Relaxed crystal structures

LaOs2Al2 (I4/mmm), relaxed in r2SCAN:
{"group": "I4/mmm", "cell": {"a": 4.483, "c": 9.585}, "sites": [["La", "2a", 0, 0, 0], ["Os", "4d", 0, 0.5, 0.25], ["Al", "4e", 0, 0, 0.3556]]}

ThOs2Be2 (I4/mmm), relaxed in PBEsol:
{"group": "I4/mmm", "cell": {"a": 4.231, "c": 8.669}, "sites": [["Th", "2a", 0, 0, 0], ["Os", "4d", 0, 0.5, 0.25], ["Be", "4e", 0, 0, 0.347]]}

PaOs2Si2 (I4/mmm), relaxed in PBEsol:
{"group": "I4/mmm", "cell": {"a": 4.143, "c": 9.527}, "sites": [["Pa", "2a", 0, 0, 0], ["Os", "4d", 0, 0.5, 0.25], ["Si", "4e", 0, 0, 0.3742]]}
